Relaxed structures from a DFT study of an adlayer of iPr-dad on Al/Co-terminated CoAl(110)

They can include metastable forms and reference structures, such as a clean host or a free molecule. Learned potentials proposed many of the starting structures, and made any amorphous part.

A slab (Al56C8Co56H16N2), relaxed in rev-vdW-DF2 with the first 56 atoms held:
138
Lattice="13.9062 0 0 -4.6354 11.472 0 0 0 27.5" pbc="T T F"
Al 0 0 6
Al 6.953 0 6
Co 4.635 0.819 6
Co 11.589 0.819 6
Al 2.318 1.639 6
Al 9.271 1.639 6
Co 0 2.458 6
Co 6.953 2.458 6
Al 4.635 3.278 6
Al 11.589 3.278 6
Co 2.318 4.097 6
Co 9.271 4.097 6
Al 0 4.917 6
Al 6.953 4.917 6
Co -2.318 5.736 6
Co 4.635 5.736 6
Al 2.318 6.555 6
Al 9.271 6.555 6
Co 0 7.375 6
Co 6.953 7.375 6
Al -2.318 8.194 6
Al 4.635 8.194 6
Co 2.318 9.014 6
Co 9.271 9.014 6
Al 0 9.833 6
Al 6.953 9.833 6
Co -2.318 10.653 6
Co 4.635 10.653 6
Al 3.477 0 8.007
Al 10.43 0 8.007
Co 1.159 0.819 8.007
Co 8.112 0.819 8.007
Al 5.794 1.639 8.007
Al 12.747 1.639 8.007
Co 3.477 2.458 8.007
Co 10.43 2.458 8.007
Al 1.159 3.278 8.007
Al 8.112 3.278 8.007
Co -1.159 4.097 8.007
Co 5.794 4.097 8.007
Al 3.477 4.917 8.007
Al 10.43 4.917 8.007
Co 1.159 5.736 8.007
Co 8.112 5.736 8.007
Al -1.159 6.555 8.007
Al 5.794 6.555 8.007
Co 3.477 7.375 8.007
Co 10.43 7.375 8.007
Al 1.159 8.194 8.007
Al 8.112 8.194 8.007
Co -1.159 9.014 8.007
Co 5.794 9.014 8.007
Al -3.477 9.833 8.007
Al 3.477 9.833 8.007
Co 1.159 10.653 8.007
Co 8.112 10.653 8.007
Co 4.64 0.819 10.002
Co 11.566 0.819 10.005
Al 2.317 1.642 10.019
Al 9.253 1.618 9.984
Co 6.959 2.439 10.007
Co -0.008 2.48 10.01
Al 4.634 3.276 10.017
Al 11.608 3.303 9.989
Co 2.31 4.097 10.004
Co 9.294 4.098 10.004
Al -0.009 4.918 10.041
Al 6.956 4.92 10.008
Co 4.633 5.732 9.998
Co 11.575 5.728 10.022
Al 2.317 6.551 10.015
Al 9.267 6.562 10.011
Co 0.006 7.376 9.987
Co 6.952 7.371 9.989
Al -2.317 8.201 10.003
Al 4.633 8.187 10.002
Co 2.313 9.013 9.989
Co 9.273 9.017 9.988
Al 0.002 9.838 10.013
Al 6.957 9.823 10.011
Co -2.315 10.657 9.996
Co 4.647 10.658 10.02
Al 2.324 11.469 10.039
Al 9.27 11.47 10.004
Co 1.154 0.817 11.938
Co 3.475 2.46 11.944
Co 10.417 2.477 11.853
Co 5.794 4.098 11.937
Co 1.166 5.741 11.95
Co 8.119 5.76 11.936
Co 3.482 7.368 11.937
Co 10.44 7.39 11.923
Co -1.157 9.022 11.931
Co 5.778 8.983 11.92
Co 8.124 10.632 11.928
Co 8.176 0.893 12.025
Co -1.226 4.033 12.047
Al -1.158 6.571 12.05
Co 1.149 10.649 11.95
Al 3.469 0.005 12.135
Al 5.81 1.645 12.127
Al 12.742 1.565 12.05
Al 1.139 3.273 12.143
Al 8.11 3.364 12.055
Al 3.481 4.913 12.136
Al 5.799 6.544 12.137
Al 1.162 8.195 12.119
Al 8.111 8.197 12.123
Al -3.472 9.836 12.134
Al 3.469 9.82 12.073
Al 5.837 11.379 12.24
Al 10.404 5.003 12.336
N 9.41 0.802 13.65
C 9.738 2.204 13.712
C 11.143 2.648 13.697
N 11.483 4.051 13.738
H 11.858 1.993 14.24
H 9.029 2.839 14.276
H -0.392 5.868 14.479
H 4.09 10.576 14.618
H 6.908 0.787 14.836
H -1.993 6.621 14.786
C 8.981 0.139 14.919
C 11.966 4.465 15.094
C -1.291 5.836 15.117
H -1.18 3.714 15.395
H 6.388 11.05 15.432
C 7.745 0.772 15.55
H 10.026 5.143 15.802
C 10.155 0.069 15.897
H 7.938 1.803 15.887
H 10.345 3.419 16.137
C 10.802 4.416 16.091
H -0.978 6.082 16.143
H 10.457 1.075 16.227
H 7.438 0.19 16.431
H 5.234 10.967 16.791
H 11.156 4.671 17.1

A slab (Al56C8Co56H16N2), relaxed in rev-vdW-DF2 with the first 56 atoms held:
138
Lattice="13.9062 0 0 -4.6354 11.472 0 0 0 27.5" pbc="T T F"
Al 0 0 6
Al 6.953 0 6
Co 4.635 0.819 6
Co 11.589 0.819 6
Al 2.318 1.639 6
Al 9.271 1.639 6
Co 0 2.458 6
Co 6.953 2.458 6
Al 4.635 3.278 6
Al 11.589 3.278 6
Co 2.318 4.097 6
Co 9.271 4.097 6
Al 0 4.917 6
Al 6.953 4.917 6
Co -2.318 5.736 6
Co 4.635 5.736 6
Al 2.318 6.555 6
Al 9.271 6.555 6
Co 0 7.375 6
Co 6.953 7.375 6
Al -2.318 8.194 6
Al 4.635 8.194 6
Co 2.318 9.014 6
Co 9.271 9.014 6
Al 0 9.833 6
Al 6.953 9.833 6
Co -2.318 10.653 6
Co 4.635 10.653 6
Al 3.477 0 8.007
Al 10.43 0 8.007
Co 1.159 0.819 8.007
Co 8.112 0.819 8.007
Al 5.794 1.639 8.007
Al 12.747 1.639 8.007
Co 3.477 2.458 8.007
Co 10.43 2.458 8.007
Al 1.159 3.278 8.007
Al 8.112 3.278 8.007
Co -1.159 4.097 8.007
Co 5.794 4.097 8.007
Al 3.477 4.917 8.007
Al 10.43 4.917 8.007
Co 1.159 5.736 8.007
Co 8.112 5.736 8.007
Al -1.159 6.555 8.007
Al 5.794 6.555 8.007
Co 3.477 7.375 8.007
Co 10.43 7.375 8.007
Al 1.159 8.194 8.007
Al 8.112 8.194 8.007
Co -1.159 9.014 8.007
Co 5.794 9.014 8.007
Al -3.477 9.833 8.007
Al 3.477 9.833 8.007
Co 1.159 10.653 8.007
Co 8.112 10.653 8.007
Al 6.971 0.021 9.984
Co 4.658 0.82 10.006
Co 11.584 0.819 10.002
Al 2.318 1.641 10.004
Al 9.264 1.642 10.039
Co -0.003 2.453 9.996
Co 6.942 2.453 10.02
Al 4.631 3.287 10.011
Al 11.586 3.272 10.013
Co 2.315 4.094 9.988
Co 9.275 4.098 9.989
Al -0.001 4.91 10.003
Al 6.956 4.923 10.002
Co 4.637 5.74 9.989
Co 11.582 5.735 9.987
Al 2.322 6.549 10.011
Al 9.272 6.56 10.016
Co 0.014 7.383 10.021
Co 6.956 7.379 9.998
Al -2.309 8.192 10.041
Al 4.632 8.191 10.008
Co 2.295 9.012 10.004
Co 9.279 9.014 10.004
Al -0.019 9.808 9.989
Al 6.954 9.835 10.017
Co -2.309 10.631 10.01
Co 4.629 10.672 10.007
Al -4.634 11.469 10.019
Co 1.164 0.822 11.938
Co 3.464 2.478 11.928
Co -1.161 4.089 11.931
Co 5.811 4.127 11.921
Co 1.149 5.721 11.923
Co 8.106 5.743 11.937
Co 3.47 7.351 11.936
Co 10.423 7.37 11.95
Co 5.795 9.013 11.937
Co 1.172 10.634 11.853
Co 8.113 10.651 11.944
Co 8.047 0.746 12.025
Co 10.44 2.462 11.951
Al -1.159 6.54 12.049
Co -1.092 9.078 12.047
Al 3.482 0.074 12.051
Al 12.755 1.633 12.135
Al 1.154 3.275 12.134
Al 8.12 3.291 12.073
Al 3.477 4.914 12.123
Al 10.427 4.915 12.119
Al 5.79 6.567 12.137
Al 8.108 8.198 12.136
Al 3.479 9.748 12.055
Al -3.456 9.838 12.144
Al 5.779 11.466 12.127
Al 5.751 1.731 12.241
Al 1.185 8.108 12.334
N 6.813 0.837 13.65
N 0.108 9.057 13.738
C 0.448 10.46 13.698
C 1.853 10.906 13.711
H -0.268 11.115 14.241
H 2.563 10.272 14.275
H -1.935 7.258 14.485
H 7.478 2.539 14.624
H 9.321 0.888 14.827
H -0.34 6.485 14.777
C 7.239 1.499 14.921
C -1.031 7.276 15.117
C -0.368 8.64 15.096
H 5.189 2.024 15.443
H -1.117 9.397 15.408
C 8.486 0.882 15.544
H 1.572 7.936 15.781
C 6.068 1.548 15.904
H 3.677 11.316 15.871
H -1.339 7.029 16.144
C 0.806 8.67 16.081
H 1.275 9.662 16.129
H 5.784 0.536 16.235
H 8.786 1.46 16.429
H 6.347 2.126 16.797
H 0.458 8.413 17.093

A slab (Al56C8Co56H16N2), relaxed in rev-vdW-DF2 with the first 56 atoms held:
138
Lattice="13.9062 0 0 -4.6354 11.472 0 0 0 27.5" pbc="T T F"
Al 0 0 6
Al 6.953 0 6
Co 4.635 0.819 6
Co 11.589 0.819 6
Al 2.318 1.639 6
Al 9.271 1.639 6
Co 0 2.458 6
Co 6.953 2.458 6
Al 4.635 3.278 6
Al 11.589 3.278 6
Co 2.318 4.097 6
Co 9.271 4.097 6
Al 0 4.917 6
Al 6.953 4.917 6
Co -2.318 5.736 6
Co 4.635 5.736 6
Al 2.318 6.555 6
Al 9.271 6.555 6
Co 0 7.375 6
Co 6.953 7.375 6
Al -2.318 8.194 6
Al 4.635 8.194 6
Co 2.318 9.014 6
Co 9.271 9.014 6
Al 0 9.833 6
Al 6.953 9.833 6
Co -2.318 10.653 6
Co 4.635 10.653 6
Al 3.477 0 8.007
Al 10.43 0 8.007
Co 1.159 0.819 8.007
Co 8.112 0.819 8.007
Al 5.794 1.639 8.007
Al 12.747 1.639 8.007
Co 3.477 2.458 8.007
Co 10.43 2.458 8.007
Al 1.159 3.278 8.007
Al 8.112 3.278 8.007
Co -1.159 4.097 8.007
Co 5.794 4.097 8.007
Al 3.477 4.917 8.007
Al 10.43 4.917 8.007
Co 1.159 5.736 8.007
Co 8.112 5.736 8.007
Al -1.159 6.555 8.007
Al 5.794 6.555 8.007
Co 3.477 7.375 8.007
Co 10.43 7.375 8.007
Al 1.159 8.194 8.007
Al 8.112 8.194 8.007
Co -1.159 9.014 8.007
Co 5.794 9.014 8.007
Al -3.477 9.833 8.007
Al 3.477 9.833 8.007
Co 1.159 10.653 8.007
Co 8.112 10.653 8.007
Al 6.981 0.009 9.983
Al 13.903 0.003 10.004
Co 4.628 0.8 10.003
Co 11.587 0.822 9.992
Al 2.312 1.648 10.01
Al 9.271 1.63 10.04
Co 6.97 2.443 10.007
Co -0.008 2.466 9.99
Al 4.629 3.277 10.009
Al 11.586 3.281 10.016
Co 2.311 4.103 9.993
Co 9.272 4.09 10.001
Al -0.003 4.922 10.016
Al 6.956 4.912 10.014
Co -2.317 5.744 10.002
Co 4.641 5.728 9.994
Al 2.323 6.554 10.004
Al 9.274 6.551 10.018
Co -0.018 7.392 10.009
Co 6.963 7.368 9.99
Al -2.319 8.204 10.038
Al 4.644 8.183 10.012
Co 2.326 9.034 10.005
Co 9.271 9.01 9.99
Al -0.032 9.824 9.989
Al 6.956 9.831 10.001
Co 4.626 10.641 10.021
Co -2.307 10.665 10.024
Co 1.148 10.672 11.849
Co 1.15 0.823 11.919
Co 3.449 2.463 11.935
Co -1.162 4.105 11.942
Co 5.796 4.098 11.938
Co 1.162 5.742 11.937
Co 8.112 5.724 11.941
Co 3.494 7.353 11.929
Co 5.824 9.014 11.92
Co 8.11 10.647 11.931
Co 8.02 0.78 12.028
Co 10.441 2.463 11.951
Co 10.425 7.37 11.952
Al 1.231 8.176 12.048
Co -1.087 9.054 12.045
Al 10.443 0 12.078
Al 12.753 1.64 12.125
Al 5.715 1.671 12.057
Al 1.148 3.285 12.128
Al 8.103 3.258 12.129
Al 3.477 4.91 12.135
Al 10.429 4.917 12.13
Al -1.146 6.571 12.133
Al 5.803 6.555 12.128
Al 8.114 8.185 12.129
Al -3.49 9.835 12.062
Al 3.549 9.761 12.246
Al 3.418 0.052 12.317
C 0.739 10.024 13.684
N -0.694 10.191 13.728
N 3.048 11.057 13.657
C 1.616 11.206 13.718
H 1.129 9.132 14.217
H 5.878 0.603 14.295
H 4.866 11.082 14.648
H -3.407 9.933 14.692
H 8.627 1.924 14.815
H 1.912 0.095 14.918
H -1.938 7.902 14.873
C 3.807 11.235 14.933
C -1.262 9.947 15.096
C -2.661 10.521 15.255
H -0.238 8.02 15.396
C 8.305 1.156 15.535
C -1.236 8.474 15.501
H 3.552 9.141 15.481
H 7.268 1.373 15.839
H -0.59 10.51 15.775
C 3.418 10.139 15.926
H 2.367 10.245 16.24
H -2.956 10.477 16.314
H 8.936 1.239 16.433
H -1.541 8.369 16.553
H 4.046 10.203 16.826

A slab (Al56C8Co56H16N2), relaxed in rev-vdW-DF2 with the first 56 atoms held:
138
Lattice="13.9062 0 0 -4.6354 11.472 0 0 0 27.5" pbc="T T F"
Al 0 0 6
Al 6.953 0 6
Co 4.635 0.819 6
Co 11.589 0.819 6
Al 2.318 1.639 6
Al 9.271 1.639 6
Co 0 2.458 6
Co 6.953 2.458 6
Al 4.635 3.278 6
Al 11.589 3.278 6
Co 2.318 4.097 6
Co 9.271 4.097 6
Al 0 4.917 6
Al 6.953 4.917 6
Co -2.318 5.736 6
Co 4.635 5.736 6
Al 2.318 6.555 6
Al 9.271 6.555 6
Co 0 7.375 6
Co 6.953 7.375 6
Al -2.318 8.194 6
Al 4.635 8.194 6
Co 2.318 9.014 6
Co 9.271 9.014 6
Al 0 9.833 6
Al 6.953 9.833 6
Co -2.318 10.653 6
Co 4.635 10.653 6
Al 3.477 0 8.007
Al 10.43 0 8.007
Co 1.159 0.819 8.007
Co 8.112 0.819 8.007
Al 5.794 1.639 8.007
Al 12.747 1.639 8.007
Co 3.477 2.458 8.007
Co 10.43 2.458 8.007
Al 1.159 3.278 8.007
Al 8.112 3.278 8.007
Co -1.159 4.097 8.007
Co 5.794 4.097 8.007
Al 3.477 4.917 8.007
Al 10.43 4.917 8.007
Co 1.159 5.736 8.007
Co 8.112 5.736 8.007
Al -1.159 6.555 8.007
Al 5.794 6.555 8.007
Co 3.477 7.375 8.007
Co 10.43 7.375 8.007
Al 1.159 8.194 8.007
Al 8.112 8.194 8.007
Co -1.159 9.014 8.007
Co 5.794 9.014 8.007
Al -3.477 9.833 8.007
Al 3.477 9.833 8.007
Co 1.159 10.653 8.007
Co 8.112 10.653 8.007
Al 0.011 0 10.014
Co 4.621 0.83 10.008
Co 11.605 0.821 9.992
Al 9.29 1.628 10.001
Co 6.962 2.446 9.965
Co 0.006 2.452 9.984
Al 4.633 3.274 10.029
Al 11.593 3.281 10.003
Co 2.338 4.109 10.022
Co 9.267 4.115 10.006
Al -0.01 4.915 9.996
Al 6.956 4.916 10.021
Co 11.576 5.738 9.998
Al 9.254 6.549 10.049
Al 2.308 6.561 10
Co -0.013 7.377 9.988
Co 6.937 7.36 10.019
Al -2.322 8.195 10.016
Al 4.628 8.203 10.002
Co 2.309 9.011 9.989
Co 9.276 9.009 9.987
Al -0.007 9.83 10.007
Al 6.962 9.839 9.996
Co -2.316 10.661 9.999
Co 4.643 10.651 9.985
Al 2.323 11.453 10
Al 2.333 1.652 10.05
Co 4.645 5.717 10.068
Co 8.159 0.753 11.915
Co 10.487 2.444 11.93
Co -1.165 4.09 11.93
Co 1.118 5.73 11.904
Co 3.447 7.399 11.911
Co -1.157 9.013 11.939
Co 5.813 9.052 11.907
Co 1.158 10.598 11.932
Co 8.122 10.65 11.933
Co 1.162 0.81 11.952
Al 1.148 3.266 12.041
Co 5.986 3.832 11.979
Co 10.434 7.38 11.952
Al 3.488 0.004 12.134
Al 10.459 0.004 12.141
Al 5.874 1.493 12.069
Al 12.769 1.63 12.139
Co 3.584 2.511 12.071
Al 8.229 3.15 12.066
Al 10.423 4.913 12.132
Co 8.031 5.644 12.052
Al -1.172 6.553 12.128
Al 1.142 8.17 12.132
Al 8.122 8.204 12.062
Al -3.47 9.832 12.129
Al 3.484 9.813 12.136
Al 3.418 5.009 12.196
Al 5.712 6.651 12.155
N 6.67 5.863 13.626
N 3.863 3.881 13.706
C 5.258 3.616 13.81
C 6.452 4.471 13.819
H 5.466 2.712 14.412
H 7.246 3.991 14.415
H 1.136 4.354 14.549
H 7.168 7.682 14.487
H 2.041 1.918 14.726
H 9.155 6.206 14.797
H 2.228 5.7 14.946
C 7.028 6.645 14.854
C 3.183 3.74 15.05
C 1.976 4.658 15.194
H 3.705 1.624 15.281
H 4.929 6.988 15.319
C 2.837 2.292 15.39
C 8.323 6.192 15.518
H 3.943 4.089 15.772
C 5.846 6.645 15.823
H 8.239 5.178 15.941
H 1.618 4.623 16.235
H 5.67 5.634 16.223
H 8.57 6.874 16.345
H 2.486 2.226 16.431
H 6.05 7.314 16.671

A slab (Al56C8Co56H16N2), relaxed in rev-vdW-DF2 with the first 56 atoms held:
138
Lattice="13.9062 0 0 -4.6354 11.472 0 0 0 27.5" pbc="T T F"
Al 0 0 6
Al 6.953 0 6
Co 4.635 0.819 6
Co 11.589 0.819 6
Al 2.318 1.639 6
Al 9.271 1.639 6
Co 0 2.458 6
Co 6.953 2.458 6
Al 4.635 3.278 6
Al 11.589 3.278 6
Co 2.318 4.097 6
Co 9.271 4.097 6
Al 0 4.917 6
Al 6.953 4.917 6
Co -2.318 5.736 6
Co 4.635 5.736 6
Al 2.318 6.555 6
Al 9.271 6.555 6
Co 0 7.375 6
Co 6.953 7.375 6
Al -2.318 8.194 6
Al 4.635 8.194 6
Co 2.318 9.014 6
Co 9.271 9.014 6
Al 0 9.833 6
Al 6.953 9.833 6
Co -2.318 10.653 6
Co 4.635 10.653 6
Al 3.477 0 8.007
Al 10.43 0 8.007
Co 1.159 0.819 8.007
Co 8.112 0.819 8.007
Al 5.794 1.639 8.007
Al 12.747 1.639 8.007
Co 3.477 2.458 8.007
Co 10.43 2.458 8.007
Al 1.159 3.278 8.007
Al 8.112 3.278 8.007
Co -1.159 4.097 8.007
Co 5.794 4.097 8.007
Al 3.477 4.917 8.007
Al 10.43 4.917 8.007
Co 1.159 5.736 8.007
Co 8.112 5.736 8.007
Al -1.159 6.555 8.007
Al 5.794 6.555 8.007
Co 3.477 7.375 8.007
Co 10.43 7.375 8.007
Al 1.159 8.194 8.007
Al 8.112 8.194 8.007
Co -1.159 9.014 8.007
Co 5.794 9.014 8.007
Al -3.477 9.833 8.007
Al 3.477 9.833 8.007
Co 1.159 10.653 8.007
Co 8.112 10.653 8.007
Al 6.964 0.005 10.013
Co 4.64 0.825 9.993
Co 11.603 0.8 9.992
Al 2.319 1.641 10.014
Al 9.274 1.635 10.005
Co 0.017 2.449 10.004
Co 6.954 2.457 9.992
Al 4.639 3.285 10.005
Al 11.586 3.279 10.012
Co 2.318 4.101 9.992
Co 9.267 4.09 9.994
Al -0.001 4.925 10.003
Al 6.949 4.911 10.015
Co 4.635 5.738 9.992
Co 11.584 5.731 9.985
Al 9.257 6.543 9.981
Al 2.318 6.559 10.015
Co -0.013 7.401 10.009
Co 6.942 7.371 9.98
Al -2.326 8.191 10.039
Al 4.634 8.195 10.005
Co 2.319 9.021 9.991
Co 9.287 9.026 10.035
Al -0.002 9.845 10.003
Al 6.964 9.832 10.036
Co -2.344 10.646 10.044
Co 4.64 10.648 9.99
Al -4.621 11.471 10.043
Co 8.13 0.829 11.939
Co 10.407 2.444 11.932
Co 3.493 2.49 11.92
Co -1.15 4.133 11.929
Co 5.783 4.092 11.939
Co 1.144 5.747 11.935
Co 8.124 5.716 11.933
Co 10.363 7.281 11.907
Co 3.496 7.381 11.935
Co -1.111 9.03 11.948
Co 5.775 8.989 11.934
Co 1.187 10.654 11.925
Al 3.493 0.017 12.031
Co 1.127 0.879 12.047
Al 8.076 8.15 12.045
Co 8.145 10.738 12.01
Al 5.811 1.647 12.114
Al 12.71 1.726 12.067
Al 1.155 3.318 12.109
Al 8.102 3.279 12.141
Al 3.468 4.936 12.131
Al 10.432 4.869 12.148
Al 5.801 6.534 12.131
Al -1.184 6.564 12.095
Al 1.195 8.184 12.09
Al 3.486 9.841 12.13
Al 5.804 11.463 12.096
Al -3.471 9.585 12.421
N -1.915 10.387 13.604
C 1.988 0.213 13.73
N 9.147 10.416 13.687
C 0.544 0.189 13.883
H 2.521 0.959 14.338
H 0.761 10.472 14.371
H 7.856 8.985 14.455
H 0.08 0.91 14.567
H -0.254 8.159 14.58
H 6.688 11.2 14.663
H -1.996 7.967 14.869
C 8.4 9.858 14.862
C -1.294 10.041 14.934
H 4.548 0.403 15.082
C 0.026 10.782 15.143
C -1.108 8.546 15.157
C 7.364 10.818 15.441
H 10.045 8.617 15.563
H -2.014 10.403 15.687
H 12.469 0.204 15.946
C 9.341 9.36 15.956
H 0.452 10.539 16.128
H -0.901 8.364 16.223
H 6.755 10.288 16.188
H -4.001 10.193 16.404
H 8.755 8.886 16.757

A slab (Al56C16Co56H32N4), relaxed in rev-vdW-DF2 with the first 56 atoms held:
164
Lattice="13.9062 0 0 -4.6354 11.472 0 0 0 27.5" pbc="T T F"
Al 0 0 6
Al 6.953 0 6
Co 4.635 0.819 6
Co 11.589 0.819 6
Al 2.318 1.639 6
Al 9.271 1.639 6
Co 0 2.458 6
Co 6.953 2.458 6
Al 4.635 3.278 6
Al 11.589 3.278 6
Co 2.318 4.097 6
Co 9.271 4.097 6
Al 0 4.917 6
Al 6.953 4.917 6
Co -2.318 5.736 6
Co 4.635 5.736 6
Al 2.318 6.555 6
Al 9.271 6.555 6
Co 0 7.375 6
Co 6.953 7.375 6
Al -2.318 8.194 6
Al 4.635 8.194 6
Co 2.318 9.014 6
Co 9.271 9.014 6
Al 0 9.833 6
Al 6.953 9.833 6
Co -2.318 10.653 6
Co 4.635 10.653 6
Al 3.477 0 8.007
Al 10.43 0 8.007
Co 1.159 0.819 8.007
Co 8.112 0.819 8.007
Al 5.794 1.639 8.007
Al 12.747 1.639 8.007
Co 3.477 2.458 8.007
Co 10.43 2.458 8.007
Al 1.159 3.278 8.007
Al 8.112 3.278 8.007
Co -1.159 4.097 8.007
Co 5.794 4.097 8.007
Al 3.477 4.917 8.007
Al 10.43 4.917 8.007
Co 1.159 5.736 8.007
Co 8.112 5.736 8.007
Al -1.159 6.555 8.007
Al 5.794 6.555 8.007
Co 3.477 7.375 8.007
Co 10.43 7.375 8.007
Al 1.159 8.194 8.007
Al 8.112 8.194 8.007
Co -1.159 9.014 8.007
Co 5.794 9.014 8.007
Al -3.477 9.833 8.007
Al 3.477 9.833 8.007
Co 1.159 10.653 8.007
Co 8.112 10.653 8.007
Co 4.619 0.82 10.011
Co 11.577 0.821 10.015
Al 2.3 1.616 9.994
Al 9.256 1.62 9.989
Co 0 2.458 10.025
Co 6.953 2.458 10.023
Al 4.65 3.297 9.989
Al 11.607 3.3 9.994
Co 2.33 4.096 10.015
Co 9.287 4.096 10.011
Al -0.01 4.923 10.026
Al 6.949 4.923 10.033
Co 4.621 5.726 10.022
Co 11.571 5.723 10.022
Al 2.312 6.562 10.01
Al 9.265 6.556 10.007
Co 0.002 7.375 9.98
Co 6.955 7.371 9.983
Al -2.318 8.194 9.994
Al 4.635 8.194 9.988
Co 2.315 9.018 9.983
Co 9.268 9.014 9.98
Al 0.006 9.833 10.007
Al 6.959 9.827 10.01
Co -2.3 10.666 10.022
Co 4.65 10.663 10.022
Al -4.626 11.466 10.026
Al 2.322 11.466 10.033
Co 3.491 2.436 11.865
Co 10.415 2.481 11.865
Co 1.151 5.764 11.936
Co 8.134 5.767 11.947
Co 3.5 7.396 11.918
Co 10.433 7.374 11.919
Co -1.162 9.015 11.919
Co 5.771 8.992 11.918
Co 1.136 10.622 11.947
Co 8.12 10.625 11.936
Co 1.218 0.884 12.048
Co 8.178 0.896 12.031
Co -1.218 4.033 12.048
Co 5.728 4.021 12.031
Al -1.165 6.573 12.045
Al -3.47 9.816 12.045
Al 5.814 1.554 12.063
Al 12.764 1.565 12.066
Al 1.142 3.351 12.066
Al 8.092 3.363 12.063
Al 5.81 6.556 12.072
Al 1.164 8.193 12.114
Al 8.106 8.196 12.114
Al 3.461 9.833 12.072
Al 3.433 5.004 12.233
Al 5.838 11.385 12.233
Al 10.414 4.992 12.351
Al -1.143 11.396 12.351
N 9.424 0.793 13.656
C 9.753 2.195 13.729
C 2.751 2.281 13.704
C 11.155 2.636 13.704
C 4.153 2.722 13.729
N 4.482 4.124 13.656
N 2.402 0.879 13.751
N 11.503 4.038 13.751
H 11.877 1.974 14.233
H 2.029 2.943 14.233
H 4.863 2.089 14.295
H 9.043 2.828 14.294
H -0.331 5.8 14.492
H 9.599 10.592 14.491
H 5.115 5.845 14.614
H 4.152 10.545 14.613
H -1.907 6.597 14.804
H -2.732 9.793 14.805
C 9.027 0.109 14.922
H 6.952 0.729 14.858
H 6.955 4.194 14.856
C 4.878 4.808 14.922
C 1.915 0.477 15.106
C 11.989 4.44 15.107
C -1.228 5.792 15.134
C -3.411 10.598 15.134
H 1.176 1.25 15.412
H -1.178 3.669 15.413
H 2.821 5.332 15.405
H 6.448 11.052 15.404
C 7.787 0.71 15.575
C 6.12 4.21 15.574
H 10.068 5.173 15.807
H -0.8 11.215 15.808
C 10.213 0.052 15.886
H 7.973 1.735 15.934
H 5.937 3.184 15.932
C 3.692 4.862 15.887
C 3.084 0.494 16.099
H 3.573 1.477 16.137
H 10.332 3.439 16.137
C 10.82 4.423 16.099
H 10.503 1.061 16.22
H 3.406 3.852 16.221
H -0.908 6.025 16.162
H -3.732 10.366 16.162
H 7.487 0.103 16.443
H 6.418 4.817 16.442
H 3.954 5.45 16.779
H 5.315 10.937 16.779
H 2.727 0.255 17.113
H 11.176 4.662 17.112
